Relaxed surfaces of Co2GaGe (Fm-3m)

Miller indices refer to the conventional cell with roughly a = 5.7 Å. A slab's termination, or an adsorbate's site, needn't be the most stable one. Unless it was free, the lattice is the bulk crystal's, which may come from another functional.

A (110) slab (10 Co, 5 Ga and 5 Ge atoms, net moment 3.8 μB), relaxed in RPBE:
20
Lattice="4.1378 0 0 0 5.8517 0 0 0 22.2956" pbc="T T F"
Ga 0 0 6.741
Ge 0 2.926 6.932
Co 2.069 1.481 7.154
Co 2.069 4.371 7.154
Ge 2.069 0 9.041
Ga 2.069 2.926 9.1
Co 0 1.469 9.169
Co 0 4.383 9.169
Ga 0 0 11.148
Co 2.069 1.447 11.148
Ge 0 2.926 11.148
Co 2.069 4.405 11.148
Co 0 1.469 13.127
Co 0 4.383 13.127
Ga 2.069 2.926 13.196
Ge 2.069 0 13.254
Co 2.069 1.481 15.142
Co 2.069 4.371 15.142
Ge 0 2.926 15.363
Ga 0 0 15.554

A (110) slab with H added as an adsorbate (20 Co, 10 Ga, 10 Ge and 1 H atoms, net moment 8.1 μB), relaxed in RPBE with the first 24 atoms held:
41
Lattice="4.1378 5.8517 0 -4.1378 5.8517 0 0 0 22.2956" pbc="T T F"
Ga 0 0 5.492
Ga 0 5.852 5.492
Ge 0 2.926 5.682
Ge 0 8.778 5.682
Co -2.069 4.371 5.904
Co 2.069 4.371 5.904
Co -2.069 7.333 5.904
Co 2.069 7.333 5.904
Ga -2.069 2.926 7.85
Ga 2.069 2.926 7.85
Ge -2.069 5.852 7.791
Ge 2.069 5.852 7.791
Co 0 1.469 7.919
Co 0 4.383 7.919
Co 0 7.321 7.919
Co 0 10.235 7.919
Ga 0 0 9.898
Ge 0 2.926 9.898
Co -2.069 4.405 9.898
Co 2.069 4.405 9.898
Ga 0 5.852 9.898
Co -2.069 7.299 9.898
Co 2.069 7.299 9.898
Ge 0 8.778 9.898
Co -0.006 1.469 11.897
Co 0.004 4.384 11.898
Co 0.004 7.319 11.898
Co -0.006 10.235 11.897
Ga -2.07 2.951 11.955
Ge -2.071 5.852 11.954
Ge 2.069 5.852 11.995
Ga -2.07 8.752 11.955
Co 2.067 4.312 13.896
Co -2.074 4.491 13.924
Co -2.074 7.212 13.924
Co 2.067 7.392 13.896
Ge -0.003 2.926 14.139
Ge -0.003 8.778 14.139
Ga 0.1 5.852 14.213
Ga 4.038 5.852 14.217
H -2.037 5.852 14.948

A (110) slab with H added as an adsorbate (20 Co, 10 Ga, 10 Ge and 1 H atoms, net moment 7.9 μB), relaxed in RPBE with the first 24 atoms held:
41
Lattice="4.1378 5.8517 0 -4.1378 5.8517 0 0 0 22.2956" pbc="T T F"
Ga 0 0 5.492
Ga 0 5.852 5.492
Ge 0 2.926 5.682
Ge 0 8.778 5.682
Co -2.069 4.371 5.904
Co 2.069 4.371 5.904
Co -2.069 7.333 5.904
Co 2.069 7.333 5.904
Ga -2.069 2.926 7.85
Ga 2.069 2.926 7.85
Ge -2.069 5.852 7.791
Ge 2.069 5.852 7.791
Co 0 1.469 7.919
Co 0 4.383 7.919
Co 0 7.321 7.919
Co 0 10.235 7.919
Ga 0 0 9.898
Ge 0 2.926 9.898
Co -2.069 4.405 9.898
Co 2.069 4.405 9.898
Ga 0 5.852 9.898
Co -2.069 7.299 9.898
Co 2.069 7.299 9.898
Ge 0 8.778 9.898
Co -0.044 1.465 11.897
Co -0.007 4.384 11.884
Co 0.043 7.317 11.899
Ga -2.07 8.764 11.931
Co 0.006 10.233 11.884
Ga -2.069 2.934 11.97
Ge 2.068 5.826 11.994
Ge -2.07 5.851 11.994
Co 2.071 4.343 13.885
Co -2.068 4.394 13.923
Co -2.073 7.331 13.871
Co 2.07 7.272 13.968
Ge 0.006 2.918 14.093
Ge -0.008 8.769 14.093
Ga 0.013 0.02 14.28
Ga -0.015 5.875 14.287
H 2.063 7.092 15.458

A (110) slab with Cl added as an adsorbate (1 Cl, 20 Co, 10 Ga and 10 Ge atoms, net moment 8 μB), relaxed in RPBE with the first 24 atoms held:
41
Lattice="4.1378 5.8517 0 -4.1378 5.8517 0 0 0 22.2956" pbc="T T F"
Ga 0 0 5.492
Ga 0 5.852 5.492
Ge 0 2.926 5.682
Ge 0 8.778 5.682
Co -2.069 4.371 5.904
Co 2.069 4.371 5.904
Co -2.069 7.333 5.904
Co 2.069 7.333 5.904
Ga -2.069 2.926 7.85
Ga 2.069 2.926 7.85
Ge -2.069 5.852 7.791
Ge 2.069 5.852 7.791
Co 0 1.469 7.919
Co 0 4.383 7.919
Co 0 7.321 7.919
Co 0 10.235 7.919
Ga 0 0 9.898
Ge 0 2.926 9.898
Co -2.069 4.405 9.898
Co 2.069 4.405 9.898
Ga 0 5.852 9.898
Co -2.069 7.299 9.898
Co 2.069 7.299 9.898
Ge 0 8.778 9.898
Co 0.034 1.459 11.903
Co 0.005 4.382 11.865
Co -0.033 7.317 11.908
Ga 2.065 8.757 11.91
Co -0.009 10.229 11.872
Ge 2.071 5.848 11.975
Ge -2.075 5.852 12.018
Ga -2.065 8.763 11.994
Co -2.096 4.321 13.836
Co 2.075 4.406 13.907
Co 2.115 7.325 13.858
Ge -0.013 2.97 14.043
Co -1.984 7.261 14.007
Ge 0.028 8.772 14.116
Ga 0.078 5.849 14.251
Ga 4.071 5.851 14.397
Cl -2.697 6.669 16.204

A (110) slab with Cl added as an adsorbate (1 Cl, 20 Co, 10 Ga and 10 Ge atoms, net moment 8.4 μB), relaxed in RPBE with the first 24 atoms held:
41
Lattice="4.1378 5.8517 0 -4.1378 5.8517 0 0 0 22.2956" pbc="T T F"
Ga 0 0 5.492
Ga 0 5.852 5.492
Ge 0 2.926 5.682
Ge 0 8.778 5.682
Co -2.069 4.371 5.904
Co 2.069 4.371 5.904
Co -2.069 7.333 5.904
Co 2.069 7.333 5.904
Ga -2.069 2.926 7.85
Ga 2.069 2.926 7.85
Ge -2.069 5.852 7.791
Ge 2.069 5.852 7.791
Co 0 1.469 7.919
Co 0 4.383 7.919
Co 0 7.321 7.919
Co 0 10.235 7.919
Ga 0 0 9.898
Ge 0 2.926 9.898
Co -2.069 4.405 9.898
Co 2.069 4.405 9.898
Ga 0 5.852 9.898
Co -2.069 7.299 9.898
Co 2.069 7.299 9.898
Ge 0 8.778 9.898
Co 0.036 1.461 11.909
Co 0.011 4.378 11.874
Co -0.036 7.313 11.909
Ga 2.069 8.762 11.924
Co -0.011 10.23 11.874
Ge -2.069 5.841 12.004
Ge 2.069 5.846 11.982
Ga -2.069 8.76 12.002
Co -2.069 4.342 13.858
Co 2.069 4.395 13.919
Co 2.069 7.329 13.869
Co -2.069 7.222 14.014
Ge -0.023 2.937 14.086
Ge 0.023 8.788 14.086
Ga 0.066 5.848 14.289
Ga 4.072 5.848 14.289
Cl -2.069 6.717 16.248

A (110) slab with Cl added as an adsorbate (1 Cl, 20 Co, 10 Ga and 10 Ge atoms, net moment 8.7 μB), relaxed in RPBE with the first 24 atoms held:
41
Lattice="4.1378 5.8517 0 -4.1378 5.8517 0 0 0 22.2956" pbc="T T F"
Ga 0 0 5.492
Ga 0 5.852 5.492
Ge 0 2.926 5.682
Ge 0 8.778 5.682
Co -2.069 4.371 5.904
Co 2.069 4.371 5.904
Co -2.069 7.333 5.904
Co 2.069 7.333 5.904
Ga -2.069 2.926 7.85
Ga 2.069 2.926 7.85
Ge -2.069 5.852 7.791
Ge 2.069 5.852 7.791
Co 0 1.469 7.919
Co 0 4.383 7.919
Co 0 7.321 7.919
Co 0 10.235 7.919
Ga 0 0 9.898
Ge 0 2.926 9.898
Co -2.069 4.405 9.898
Co 2.069 4.405 9.898
Ga 0 5.852 9.898
Co -2.069 7.299 9.898
Co 2.069 7.299 9.898
Ge 0 8.778 9.898
Co 0.009 1.446 11.912
Co -0.007 4.363 11.893
Co -0.007 7.34 11.893
Co 0.009 10.257 11.912
Ga -2.069 2.952 11.957
Ge -2.059 5.852 11.987
Ge 2.051 5.852 11.962
Ga -2.069 8.752 11.957
Co 2.086 4.327 13.873
Co -1.982 4.448 13.948
Co -1.982 7.255 13.948
Co 2.086 7.377 13.873
Ge 0.024 2.933 14.107
Ge 0.024 8.771 14.107
Ga 0.154 5.852 14.174
Ga 3.975 5.852 14.178
Cl -2.503 5.852 15.939
